Relaxed structures from a DFT study of these cases:
- the reaction Ga(Me2amd)* + F* + H(Me2amd)(g) → Ga(Me2amd)2* + HF(g) (Me2amd = N,N'-dimethylacetamidinate) at a top Ga atom (originally bonded to 5 F) on GaF3(01-12) at its fivefold site
- the reaction Ga(Me2amd)2* + F* → Ga vacancy + GaF(Me2amd)2(g) (Me2amd = N,N'-dimethylacetamidinate) at a top Ga atom (originally bonded to 5 F) on GaF3(01-12) at its fivefold site
- the reaction Ga* + 3 F* → Ga vacancy + GaF3(g) at a top Ga atom (originally bonded to 5 F) on GaF3(01-12) at its fivefold site
- the reaction Ga* + 3 F* + 2 H(Me2amd)(g) → Ga vacancy + GaF(Me2amd)2(g) + 2 HF(g) (Me2amd = N,N'-dimethylacetamidinate) at a top Ga atom (originally bonded to 5 F) on GaF3(01-12) at its fivefold site
- the vacancy left by removing a top Ga atom (originally bonded to 5 F) and 3 F on GaF3(01-12) at its fivefold site
- the etch reaction GaF3(s) + 2 H(Me2amd)(g) → GaF(Me2amd)2(g) + 2 HF(g) (Me2amd = N,N'-dimethylacetamidinate) of bulk GaF3 (R-3c)
- a top Ga atom (originally bonded to 5 F) carrying 1 Me2amd (the surface has 1 F fewer; Me2amd = N,N'-dimethylacetamidinate) on GaF3(01-12) at its fivefold site
- a top Ga atom (originally bonded to 5 F) carrying 2 Me2amd (the surface has 2 F fewer; Me2amd = N,N'-dimethylacetamidinate) on GaF3(01-12) at its fivefold site

They can include metastable forms and reference structures, such as a clean host or a free molecule. Learned potentials proposed many of the starting structures, and made any amorphous part.

A slab (C8F142Ga48H18N4), relaxed in r2SCAN+rVV10 with the first 56 atoms held:
220
Lattice="14.2072 0 0 0.9766 14.1736 0 0 0 30" pbc="T T F"
F 6.819 0.623 6
F 13.922 0.623 6
F 3.511 4.167 6.001
F 10.614 4.166 6
F 7.306 7.71 6
F 14.411 7.71 6
F 3.999 11.253 6
F 11.103 11.253 6
F 2.131 0.551 7.268
F 9.235 0.551 7.268
F 4.355 1.89 7.332
F 11.459 1.89 7.331
F 5.927 4.095 7.269
F 13.031 4.095 7.268
F 1.047 5.433 7.332
F 8.151 5.433 7.331
F 2.62 7.638 7.269
F 9.723 7.638 7.268
F 4.843 8.977 7.332
F 11.947 8.977 7.331
F 6.415 11.182 7.269
F 13.519 11.181 7.269
F 1.536 12.52 7.332
F 8.639 12.52 7.331
Ga 0.254 0.226 7.605
Ga 7.357 0.226 7.605
Ga 4.05 3.77 7.606
Ga 11.153 3.77 7.605
Ga 0.742 7.313 7.606
Ga 7.846 7.313 7.605
Ga 4.538 10.857 7.606
Ga 11.642 10.857 7.605
Ga 3.792 0.278 8.02
Ga 10.896 0.278 8.02
Ga 0.484 3.821 8.02
Ga 7.588 3.821 8.02
Ga 4.28 7.365 8.02
Ga 11.384 7.365 8.02
Ga 0.973 10.908 8.02
Ga 8.076 10.908 8.02
F 7.137 2.047 8.249
F 14.241 2.047 8.249
F 2.252 3.317 8.225
F 9.355 3.317 8.225
F 3.829 5.591 8.25
F 10.933 5.591 8.249
F 6.048 6.86 8.226
F 13.151 6.86 8.225
F 7.626 9.134 8.249
F 14.729 9.134 8.25
F 2.74 10.403 8.226
F 9.844 10.403 8.225
F 4.318 12.678 8.249
F 11.421 12.678 8.249
F 6.536 13.947 8.225
F 13.639 13.947 8.225
F 4.575 3.442 9.471
F 11.676 3.425 9.458
F 1.234 7.023 9.504
F 8.359 6.978 9.459
F 5.079 10.534 9.457
F 12.165 10.538 9.464
F 1.769 14.077 9.461
F 8.863 14.074 9.469
F 3.429 0.88 9.715
F 10.517 0.877 9.712
F 7.215 4.414 9.715
F 14.328 4.386 9.723
F 3.934 7.975 9.705
F 10.956 7.982 9.686
F 7.709 11.523 9.709
F 14.816 11.517 9.715
F 11.889 5.774 10.827
F 13.322 7.977 10.776
F 1.561 9.367 10.784
F 5.785 0.883 10.871
F 12.882 0.869 10.857
F 1.013 2.234 10.93
F 8.123 2.236 10.884
F 2.474 4.401 10.881
F 9.564 4.411 10.858
F 4.842 5.768 10.889
F 6.258 7.964 10.876
F 8.598 9.338 10.863
F 2.962 11.537 10.876
F 10.062 11.531 10.866
F 5.32 12.875 10.865
F 12.4 12.878 10.874
Ga 0.48 0.441 11.208
Ga 7.586 0.462 11.217
Ga 4.272 4.008 11.224
Ga 11.381 4.009 11.199
Ga 8.063 7.551 11.201
Ga 4.755 11.096 11.196
Ga 11.871 11.094 11.214
Ga 0.942 7.6 11.309
Ga 11.628 7.57 11.422
Ga 4.039 0.467 11.479
Ga 11.139 0.474 11.473
Ga 0.724 4.029 11.516
Ga 7.826 4.014 11.481
Ga 4.498 7.551 11.476
Ga 1.223 11.047 11.498
Ga 8.32 11.105 11.469
F 2.235 0.049 11.839
F 10.848 2.298 11.841
F 6.022 3.588 11.842
F 13.111 3.587 11.844
F 0.412 5.825 11.849
F 2.741 7.091 11.8
F 9.805 7.149 11.8
F 4.234 9.395 11.831
F 11.309 9.4 11.822
F 6.51 10.704 11.833
F 0.946 12.901 11.848
F 9.33 0.063 11.851
F 3.761 2.29 11.861
F 7.544 5.839 11.853
F 13.606 10.71 11.853
F 8.036 12.933 11.858
F 0.631 8.291 12.903
F 0.092 1.043 12.985
F 7.216 1.101 13.004
F 3.9 4.629 13.021
F 10.977 4.639 12.972
F 7.711 8.203 12.972
F 4.384 11.779 12.961
F 11.508 11.776 12.99
F 4.598 0.119 13.243
F 11.674 0.143 13.244
F 8.366 3.648 13.244
F 12.105 7.139 13.154
F 5.048 7.202 13.243
F 8.891 10.775 13.232
F 1.283 3.708 13.288
F 1.742 10.743 13.295
F 5.352 9.525 14.304
F 2.498 0.947 14.448
F 13.39 4.553 14.43
F 12.365 9.544 14.359
F 6.8 11.643 14.427
F 9.596 1.029 14.518
F 4.838 2.42 14.528
F 11.97 2.442 14.501
F 6.28 4.503 14.467
F 8.65 5.951 14.466
F 10.113 8.048 14.46
F 2.053 12.967 14.547
F 9.157 13.076 14.534
Ga 0.698 0.574 14.632
Ga 11.58 4.248 14.639
Ga 8.317 7.759 14.629
F 2.934 7.97 14.636
Ga 4.993 11.32 14.603
Ga 7.786 0.703 14.683
Ga 4.458 4.23 14.702
Ga 12.068 11.323 14.662
F 13.893 11.546 14.665
F 1.604 5.874 14.837
F 13.812 7.43 15.047
Ga 12.015 7.746 14.974
Ga 4.288 0.647 15.096
Ga 11.412 0.675 15.095
Ga 8.08 4.206 15.089
Ga 4.739 7.807 15.055
Ga 8.597 11.3 15.076
Ga 0.93 4.174 15.18
Ga 1.502 11.116 15.167
F 0.548 2.287 15.33
F 6.148 0.245 15.404
F 13.259 0.206 15.384
F 9.944 3.797 15.381
F 6.654 7.387 15.35
F 8.189 9.439 15.407
F 3.402 10.808 15.376
F 10.438 10.909 15.426
F 4.852 12.959 15.446
F 11.924 13.007 15.43
F 7.638 2.36 15.479
F 2.852 3.759 15.504
F 4.452 5.898 15.496
F 11.496 5.89 15.463
F 1.169 9.33 15.791
Ga 1.494 7.437 15.925
H 6.295 9.883 16.395
F 11.592 8.278 16.608
F 3.894 1.163 16.723
F 11.141 1.235 16.734
F 7.742 4.774 16.712
F 8.156 11.762 16.708
N 4.662 8.64 16.797
F 1.307 11.772 16.787
N 0.307 4.419 16.993
C 5.574 9.71 17.186
N 14.476 6.746 17.344
N 2.921 7.241 17.345
H 5.034 10.637 17.411
H 1.1 2.572 17.588
H 13.538 2.584 17.585
C 14.038 5.537 17.597
H 2.391 5.257 17.745
C 3.872 8.104 17.707
C 0.222 3.181 17.797
H 13.019 8.134 18.047
H 14.677 8.718 18.008
H 6.169 9.45 18.063
C 14.056 7.847 18.218
C 2.764 6.124 18.287
H 12.241 6.175 18.536
H 12.464 4.42 18.559
C 12.973 5.376 18.651
H 3.736 5.847 18.698
H 0.246 3.416 18.86
H 2.079 6.328 19.115
C 4.079 8.449 19.155
H 14.194 7.584 19.27
H 4.075 9.534 19.269
H 5.046 8.09 19.516
H 13.383 5.45 19.662
H 3.291 8.035 19.775

A slab (C8F142Ga48H18N4), relaxed in r2SCAN+rVV10 with the first 56 atoms held:
220
Lattice="14.2072 0 0 0.9766 14.1736 0 0 0 30" pbc="T T F"
F 6.819 0.623 6
F 13.922 0.623 6
F 3.511 4.167 6.001
F 10.614 4.166 6
F 7.306 7.71 6
F 14.411 7.71 6
F 3.999 11.253 6
F 11.103 11.253 6
F 2.131 0.551 7.268
F 9.235 0.551 7.268
F 4.355 1.89 7.332
F 11.459 1.89 7.331
F 5.927 4.095 7.269
F 13.031 4.095 7.268
F 1.047 5.433 7.332
F 8.151 5.433 7.331
F 2.62 7.638 7.269
F 9.723 7.638 7.268
F 4.843 8.977 7.332
F 11.947 8.977 7.331
F 6.415 11.182 7.269
F 13.519 11.181 7.269
F 1.536 12.52 7.332
F 8.639 12.52 7.331
Ga 0.254 0.226 7.605
Ga 7.357 0.226 7.605
Ga 4.05 3.77 7.606
Ga 11.153 3.77 7.605
Ga 0.742 7.313 7.606
Ga 7.846 7.313 7.605
Ga 4.538 10.857 7.606
Ga 11.642 10.857 7.605
Ga 3.792 0.278 8.02
Ga 10.896 0.278 8.02
Ga 0.484 3.821 8.02
Ga 7.588 3.821 8.02
Ga 4.28 7.365 8.02
Ga 11.384 7.365 8.02
Ga 0.973 10.908 8.02
Ga 8.076 10.908 8.02
F 7.137 2.047 8.249
F 14.241 2.047 8.249
F 2.252 3.317 8.225
F 9.355 3.317 8.225
F 3.829 5.591 8.25
F 10.933 5.591 8.249
F 6.048 6.86 8.226
F 13.151 6.86 8.225
F 7.626 9.134 8.249
F 14.729 9.134 8.25
F 2.74 10.403 8.226
F 9.844 10.403 8.225
F 4.318 12.678 8.249
F 11.421 12.678 8.249
F 6.536 13.947 8.225
F 13.639 13.947 8.225
F 11.678 3.431 9.443
F 5.084 10.525 9.448
F 4.581 3.444 9.457
F 8.388 6.989 9.455
F 12.156 10.528 9.471
F 1.709 14.102 9.506
F 8.862 14.076 9.463
F 1.201 7.046 9.55
F 3.428 0.891 9.705
F 10.532 0.879 9.713
F 7.191 4.435 9.701
F 14.284 4.431 9.69
F 3.906 7.983 9.699
F 11.057 7.966 9.725
F 7.71 11.52 9.709
F 14.792 11.471 9.717
F 5.776 0.9 10.847
F 2.455 4.423 10.808
F 9.542 4.427 10.8
F 4.83 5.784 10.846
F 6.273 7.982 10.819
F 2.951 11.498 10.813
F 5.327 12.877 10.838
F 12.874 0.892 10.948
F 1 2.222 10.887
F 8.106 2.256 10.864
F 11.92 5.789 10.88
F 8.617 9.341 10.868
F 10.059 11.514 10.875
F 12.384 12.866 10.889
F 13.378 7.992 11.007
F 1.499 9.297 10.99
Ga 7.569 0.476 11.207
Ga 4.25 4.021 11.199
Ga 11.347 4.01 11.169
Ga 8.07 7.564 11.194
Ga 4.754 11.11 11.18
Ga 11.864 11.083 11.223
Ga 0.475 0.454 11.322
Ga 0.7 3.998 11.418
Ga 0.966 7.539 11.419
Ga 4.526 7.563 11.445
Ga 4.032 0.477 11.473
Ga 11.122 0.475 11.483
Ga 7.804 4.029 11.459
Ga 11.634 7.554 11.515
Ga 1.211 11.09 11.477
Ga 8.31 11.114 11.474
F 2.251 0.003 11.799
F 9.307 0.064 11.826
F 3.734 2.313 11.824
F 10.803 2.313 11.829
F 5.999 3.62 11.832
F 13.084 3.574 11.783
F 7.542 5.859 11.833
F 2.756 7.078 11.819
F 9.819 7.131 11.808
F 4.247 9.394 11.817
F 6.504 10.702 11.825
F 13.596 10.678 11.85
F 0.891 12.901 11.835
F 8.023 12.941 11.848
F 0.399 5.792 11.852
F 11.32 9.38 11.879
F 10.883 4.682 12.906
F 4.373 11.797 12.929
F 7.218 1.127 12.98
F 3.871 4.689 12.973
F 7.694 8.211 12.96
F 11.475 11.697 13.012
F 0.219 1.002 13.115
F 1.309 3.678 13.143
F 11.585 0.105 13.243
F 4.61 0.151 13.214
F 8.318 3.694 13.228
F 5.158 7.201 13.174
F 1.791 10.772 13.204
F 8.852 10.777 13.24
F 12.212 7.197 13.298
F 0.684 7.974 13.257
F 13.28 4.656 14.173
F 2.543 1.125 14.34
F 3.061 8.122 14.274
F 10.103 8.093 14.278
F 5.379 9.601 14.327
F 11.938 2.437 14.412
F 4.818 2.515 14.437
F 1.576 5.932 14.434
F 6.784 11.703 14.438
F 2.054 13.016 14.402
F 9.561 1.031 14.53
Ga 11.504 4.197 14.533
F 6.242 4.598 14.496
F 8.637 5.993 14.49
F 13.853 11.64 14.457
F 9.143 13.085 14.525
Ga 8.322 7.801 14.623
Ga 4.974 11.41 14.593
Ga 7.752 0.72 14.673
Ga 4.407 4.284 14.665
F 12.452 9.495 14.695
Ga 12.066 11.333 14.69
Ga 0.783 0.658 14.945
Ga 0.857 4.283 14.89
Ga 4.776 7.838 14.956
Ga 1.495 11.349 15.034
Ga 4.23 0.746 15.074
Ga 11.393 0.666 15.097
Ga 8.034 4.229 15.086
Ga 11.875 7.691 15.125
Ga 8.575 11.329 15.081
F 0.363 2.543 15.231
Ga 1.403 7.662 15.177
F 13.176 0.209 15.295
F 6.114 0.268 15.345
F 9.889 3.755 15.316
F 1.114 9.5 15.296
F 7.578 2.394 15.446
F 2.739 3.902 15.429
F 11.375 5.809 15.418
F 4.366 5.973 15.428
F 6.636 7.437 15.354
F 8.184 9.454 15.427
F 3.383 10.914 15.366
F 10.419 10.891 15.402
F 4.813 13.056 15.415
F 11.885 12.993 15.484
N 13.733 7.255 16.158
F 1.302 0.471 16.611
N 14.244 4.932 16.591
F 10.979 8.121 16.606
H 6.224 9.741 16.563
F 11.097 1.327 16.696
F 4.092 1.376 16.697
F 7.771 4.806 16.718
N 4.438 8.647 16.682
H 13.746 9.328 16.654
F 1.117 11.662 16.721
F 8.138 11.78 16.716
C 13.597 6.027 16.877
N 2.458 7.448 16.861
C 13.699 8.387 17.183
C 5.367 9.643 17.221
C 3.352 8.349 17.346
H 0.864 3.184 17.411
H 2.244 5.436 17.404
H 4.884 10.616 17.355
H 13.318 3.204 17.464
C 14.21 3.827 17.578
H 14.577 8.324 17.821
H 12.794 8.372 17.774
C 2.198 6.417 17.874
H 11.845 6.72 17.893
C 12.65 6.007 18.045
H 12.221 5.016 18.16
H 5.756 9.329 18.191
H 1.237 6.512 18.392
H 2.883 10.066 18.459
H 14.251 4.218 18.592
H 2.98 6.427 18.634
C 3.099 9.012 18.668
H 13.162 6.259 18.978
H 2.232 8.588 19.165
H 3.955 8.981 19.342

A slab (C8F142Ga48H18N4), relaxed in r2SCAN+rVV10 with the first 56 atoms held:
220
Lattice="14.2072 0 0 0.9766 14.1736 0 0 0 30" pbc="T T F"
F 6.819 0.623 6
F 13.922 0.623 6
F 3.511 4.167 6.001
F 10.614 4.166 6
F 7.306 7.71 6
F 14.411 7.71 6
F 3.999 11.253 6
F 11.103 11.253 6
F 2.131 0.551 7.268
F 9.235 0.551 7.268
F 4.355 1.89 7.332
F 11.459 1.89 7.331
F 5.927 4.095 7.269
F 13.031 4.095 7.268
F 1.047 5.433 7.332
F 8.151 5.433 7.331
F 2.62 7.638 7.269
F 9.723 7.638 7.268
F 4.843 8.977 7.332
F 11.947 8.977 7.331
F 6.415 11.182 7.269
F 13.519 11.181 7.269
F 1.536 12.52 7.332
F 8.639 12.52 7.331
Ga 0.254 0.226 7.605
Ga 7.357 0.226 7.605
Ga 4.05 3.77 7.606
Ga 11.153 3.77 7.605
Ga 0.742 7.313 7.606
Ga 7.846 7.313 7.605
Ga 4.538 10.857 7.606
Ga 11.642 10.857 7.605
Ga 3.792 0.278 8.02
Ga 10.896 0.278 8.02
Ga 0.484 3.821 8.02
Ga 7.588 3.821 8.02
Ga 4.28 7.365 8.02
Ga 11.384 7.365 8.02
Ga 0.973 10.908 8.02
Ga 8.076 10.908 8.02
F 7.137 2.047 8.249
F 14.241 2.047 8.249
F 2.252 3.317 8.225
F 9.355 3.317 8.225
F 3.829 5.591 8.25
F 10.933 5.591 8.249
F 6.048 6.86 8.226
F 13.151 6.86 8.225
F 7.626 9.134 8.249
F 14.729 9.134 8.25
F 2.74 10.403 8.226
F 9.844 10.403 8.225
F 4.318 12.678 8.249
F 11.421 12.678 8.249
F 6.536 13.947 8.225
F 13.639 13.947 8.225
F 4.571 3.443 9.473
F 11.674 3.423 9.453
F 1.235 7.025 9.504
F 8.36 6.978 9.46
F 5.081 10.533 9.455
F 12.166 10.533 9.463
F 1.764 14.084 9.467
F 8.863 14.071 9.467
F 3.429 0.878 9.716
F 10.518 0.875 9.711
F 7.208 4.415 9.713
F 14.337 4.389 9.725
F 3.939 7.975 9.706
F 10.959 7.979 9.69
F 7.71 11.522 9.71
F 14.814 11.526 9.711
F 9.557 4.407 10.845
F 11.887 5.771 10.83
F 13.324 7.973 10.782
F 1.563 9.373 10.772
F 5.784 0.881 10.865
F 12.883 0.87 10.872
F 1.016 2.237 10.94
F 8.119 2.234 10.88
F 2.471 4.403 10.889
F 4.841 5.767 10.893
F 6.263 7.967 10.885
F 8.6 9.335 10.863
F 2.966 11.543 10.867
F 10.064 11.525 10.867
F 5.323 12.874 10.863
F 12.398 12.872 10.87
Ga 0.483 0.448 11.22
Ga 7.584 0.46 11.214
Ga 4.269 4.007 11.228
Ga 11.372 4.005 11.192
Ga 8.067 7.548 11.205
Ga 4.756 11.096 11.194
Ga 11.873 11.088 11.213
Ga 0.947 7.606 11.306
Ga 11.63 7.566 11.426
Ga 4.04 0.465 11.48
Ga 11.137 0.468 11.47
Ga 0.721 4.032 11.527
Ga 7.82 4.011 11.476
Ga 4.502 7.552 11.478
Ga 1.226 11.054 11.488
Ga 8.321 11.103 11.469
F 2.236 0.045 11.839
F 9.327 0.057 11.846
F 10.84 2.291 11.834
F 6.018 3.586 11.84
F 13.105 3.577 11.817
F 2.743 7.094 11.801
F 9.807 7.149 11.81
F 4.234 9.397 11.831
F 11.315 9.395 11.83
F 6.511 10.701 11.832
F 13.611 10.709 11.848
F 3.761 2.288 11.863
F 0.413 5.831 11.857
F 7.544 5.837 11.851
F 0.947 12.909 11.852
F 8.036 12.93 11.857
F 0.645 8.316 12.894
F 0.105 1.064 13.009
F 7.208 1.097 12.999
F 3.893 4.626 13.027
F 10.949 4.634 12.959
F 7.741 8.2 12.983
F 4.387 11.778 12.958
F 11.508 11.752 12.994
F 4.609 0.117 13.24
F 11.676 0.103 13.234
F 8.354 3.639 13.238
F 12.077 7.142 13.167
F 5.064 7.204 13.239
F 8.893 10.771 13.231
F 1.279 3.711 13.303
F 1.762 10.77 13.279
F 13.359 4.473 14.307
F 5.365 9.524 14.305
F 2.514 0.941 14.415
F 11.917 2.404 14.425
F 8.647 5.938 14.448
F 12.397 9.517 14.408
F 6.803 11.645 14.429
F 9.585 1.01 14.482
F 4.803 2.421 14.547
F 6.259 4.477 14.475
F 9.157 13.067 14.536
Ga 11.555 4.216 14.619
Ga 8.333 7.748 14.643
F 2.952 7.982 14.609
F 10.139 8.023 14.597
Ga 4.995 11.316 14.6
F 13.898 11.563 14.623
F 2.041 12.996 14.581
Ga 0.718 0.615 14.659
Ga 7.779 0.695 14.677
Ga 4.422 4.229 14.717
Ga 12.078 11.3 14.662
F 1.65 5.865 14.844
F 13.854 7.316 14.971
Ga 12.07 7.705 15.007
Ga 4.286 0.636 15.096
Ga 11.392 0.65 15.069
Ga 8.06 4.199 15.08
Ga 4.757 7.809 15.052
Ga 1.502 11.136 15.145
Ga 8.598 11.293 15.075
Ga 0.863 4.228 15.192
F 6.146 0.24 15.403
F 13.266 0.282 15.397
F 0.677 2.314 15.439
F 9.926 3.781 15.375
F 6.668 7.377 15.355
F 8.179 9.438 15.401
F 3.399 10.809 15.369
F 10.444 10.892 15.421
F 4.848 12.95 15.442
F 11.936 12.987 15.433
F 7.638 2.349 15.478
F 2.816 3.801 15.546
F 11.518 5.849 15.46
F 4.467 5.904 15.487
F 1.144 9.334 15.699
Ga 1.512 7.462 15.878
H 13.12 2.826 16.373
H 6.274 9.913 16.418
F 3.887 1.126 16.728
F 11.099 1.222 16.701
F 7.742 4.778 16.703
F 11.795 8.197 16.682
F 8.166 11.757 16.71
N 4.67 8.624 16.798
F 1.277 11.734 16.784
N 14.111 4.625 16.869
C 13.131 3.561 17.165
C 5.564 9.7 17.21
H 12.117 3.959 17.281
N 2.956 7.189 17.302
N 14.536 6.901 17.357
H 5.006 10.609 17.465
H 2.365 5.201 17.604
C 13.953 5.751 17.608
C 3.909 8.027 17.699
H 14.813 8.913 17.868
H 13.368 3.001 18.073
H 6.175 9.427 18.072
C 2.779 6.026 18.179
C 14.345 8.022 18.282
H 13.289 8.246 18.418
H 12.066 6.089 18.536
H 3.75 5.694 18.553
C 13.047 5.688 18.81
H 2.119 6.2 19.035
H 12.919 4.684 19.194
C 4.156 8.283 19.158
H 0.603 7.826 19.256
H 4.128 9.357 19.344
H 5.143 7.927 19.463
H 13.435 6.312 19.61
H 3.401 7.808 19.776

A slab (C8F142Ga48H18N4), relaxed in r2SCAN+rVV10 with the first 56 atoms held:
220
Lattice="14.2072 0 0 0.9766 14.1736 0 0 0 30" pbc="T T F"
F 6.819 0.623 6
F 13.922 0.623 6
F 3.511 4.167 6.001
F 10.614 4.166 6
F 7.306 7.71 6
F 14.411 7.71 6
F 3.999 11.253 6
F 11.103 11.253 6
F 2.131 0.551 7.268
F 9.235 0.551 7.268
F 4.355 1.89 7.332
F 11.459 1.89 7.331
F 5.927 4.095 7.269
F 13.031 4.095 7.268
F 1.047 5.433 7.332
F 8.151 5.433 7.331
F 2.62 7.638 7.269
F 9.723 7.638 7.268
F 4.843 8.977 7.332
F 11.947 8.977 7.331
F 6.415 11.182 7.269
F 13.519 11.181 7.269
F 1.536 12.52 7.332
F 8.639 12.52 7.331
Ga 0.254 0.226 7.605
Ga 7.357 0.226 7.605
Ga 4.05 3.77 7.606
Ga 11.153 3.77 7.605
Ga 0.742 7.313 7.606
Ga 7.846 7.313 7.605
Ga 4.538 10.857 7.606
Ga 11.642 10.857 7.605
Ga 3.792 0.278 8.02
Ga 10.896 0.278 8.02
Ga 0.484 3.821 8.02
Ga 7.588 3.821 8.02
Ga 4.28 7.365 8.02
Ga 11.384 7.365 8.02
Ga 0.973 10.908 8.02
Ga 8.076 10.908 8.02
F 7.137 2.047 8.249
F 14.241 2.047 8.249
F 2.252 3.317 8.225
F 9.355 3.317 8.225
F 3.829 5.591 8.25
F 10.933 5.591 8.249
F 6.048 6.86 8.226
F 13.151 6.86 8.225
F 7.626 9.134 8.249
F 14.729 9.134 8.25
F 2.74 10.403 8.226
F 9.844 10.403 8.225
F 4.318 12.678 8.249
F 11.421 12.678 8.249
F 6.536 13.947 8.225
F 13.639 13.947 8.225
F 11.687 3.425 9.438
F 8.396 6.991 9.45
F 5.082 10.525 9.444
F 1.75 14.057 9.45
F 4.53 3.481 9.512
F 12.163 10.532 9.472
F 8.856 14.073 9.468
F 1.199 7.058 9.559
F 3.409 0.874 9.706
F 10.506 0.873 9.71
F 7.21 4.425 9.705
F 14.308 4.449 9.69
F 3.902 7.971 9.701
F 11.065 7.974 9.723
F 7.71 11.521 9.708
F 14.786 11.488 9.714
F 12.853 0.874 10.837
F 0.996 2.236 10.822
F 9.556 4.417 10.794
F 6.276 7.982 10.799
F 2.943 11.518 10.809
F 5.298 12.877 10.836
F 5.767 0.878 10.867
F 8.128 2.234 10.867
F 2.466 4.438 10.917
F 4.827 5.768 10.92
F 11.93 5.793 10.869
F 8.622 9.343 10.859
F 10.063 11.519 10.871
F 12.387 12.87 10.893
F 13.381 8.005 11.007
F 1.497 9.32 11.003
Ga 0.46 0.468 11.184
Ga 7.569 0.473 11.216
Ga 11.354 4.015 11.16
Ga 8.068 7.559 11.191
Ga 4.749 11.103 11.175
Ga 11.862 11.084 11.221
Ga 4.263 4.012 11.335
Ga 0.705 4.013 11.427
Ga 0.967 7.549 11.431
Ga 4.528 7.56 11.443
Ga 4.016 0.468 11.475
Ga 11.117 0.476 11.475
Ga 7.818 4.016 11.471
Ga 11.638 7.556 11.514
Ga 1.208 11.111 11.47
Ga 8.312 11.108 11.471
F 2.195 0.047 11.814
F 9.316 0.062 11.85
F 3.702 2.274 11.838
F 10.832 2.306 11.834
F 6.034 3.552 11.817
F 13.09 3.568 11.762
F 7.552 5.853 11.822
F 2.751 7.092 11.831
F 9.827 7.134 11.801
F 4.233 9.401 11.798
F 6.502 10.707 11.823
F 0.899 12.941 11.82
F 8.029 12.935 11.848
F 14.594 5.802 11.87
F 11.33 9.387 11.884
F 13.601 10.708 11.862
F 14.251 1.108 12.945
F 10.917 4.681 12.901
F 7.716 8.227 12.945
F 4.361 11.788 12.921
F 7.205 1.101 13.001
F 11.49 11.72 13.011
F 3.971 4.537 13.147
F 5.19 7.267 13.147
F 4.54 0.088 13.225
F 11.634 0.122 13.248
F 1.228 3.604 13.165
F 8.384 3.663 13.209
F 8.879 10.794 13.233
F 1.788 10.857 13.216
F 12.225 7.196 13.293
F 0.68 8.024 13.255
F 13.284 4.579 14.209
F 10.122 8.107 14.279
F 3.049 8.208 14.258
F 5.41 9.612 14.312
F 2.431 1.087 14.385
F 4.779 2.387 14.393
F 11.956 2.416 14.434
F 6.32 4.614 14.371
F 1.514 5.959 14.402
F 8.683 5.998 14.414
F 6.809 11.722 14.416
Ga 11.491 4.191 14.541
F 13.874 11.67 14.487
F 2.047 13.112 14.503
Ga 0.66 0.742 14.616
F 9.566 1.023 14.558
Ga 8.332 7.787 14.609
Ga 5.001 11.395 14.571
F 9.132 13.107 14.564
Ga 7.735 0.742 14.703
F 12.473 9.507 14.669
Ga 12.079 11.331 14.681
Ga 0.883 4.286 14.915
Ga 4.774 7.839 14.934
Ga 4.528 4.202 14.977
Ga 4.244 0.732 15.076
Ga 11.382 0.671 15.097
Ga 8.012 4.263 15.073
Ga 11.884 7.696 15.12
Ga 1.507 11.34 15.051
Ga 8.583 11.326 15.078
Ga 1.434 7.676 15.169
F 0.409 2.443 15.341
F 9.896 3.733 15.305
F 4.293 6.072 15.288
F 6.655 7.442 15.339
F 1.097 9.525 15.333
F 3.378 10.926 15.332
F 6.102 0.284 15.419
F 13.257 0.256 15.366
F 2.627 3.874 15.421
F 11.384 5.816 15.41
F 8.205 9.455 15.401
F 10.438 10.917 15.406
F 4.821 13.02 15.402
F 7.592 2.411 15.456
F 11.933 13.004 15.478
N 13.736 7.265 16.159
F 5.005 3.883 16.633
N 14.236 4.94 16.597
F 11.012 8.163 16.603
H 6.264 9.71 16.562
F 3.7 1.124 16.689
F 11.18 1.282 16.726
F 7.923 4.914 16.69
N 4.449 8.668 16.655
H 13.673 9.334 16.662
F 1.188 11.792 16.721
F 8.149 11.75 16.721
C 13.591 6.039 16.876
N 2.471 7.462 16.859
C 13.707 8.392 17.188
C 5.389 9.646 17.201
H 2.274 5.43 17.326
H 4.929 10.635 17.304
C 3.395 8.324 17.35
H 13.364 3.196 17.492
H 0.922 3.271 17.478
C 14.224 3.861 17.609
C 2.225 6.391 17.834
H 12.842 8.336 17.832
H 14.626 8.369 17.77
H 11.829 6.729 17.878
C 12.635 6.018 18.038
H 12.203 5.027 18.149
H 5.747 9.347 18.187
H 1.268 6.472 18.364
H 14.228 4.274 18.615
H 3.018 6.367 18.581
C 3.225 8.881 18.736
H 3.161 9.97 18.655
H 13.136 6.272 18.976
H 2.31 8.522 19.195
H 4.069 8.654 19.389
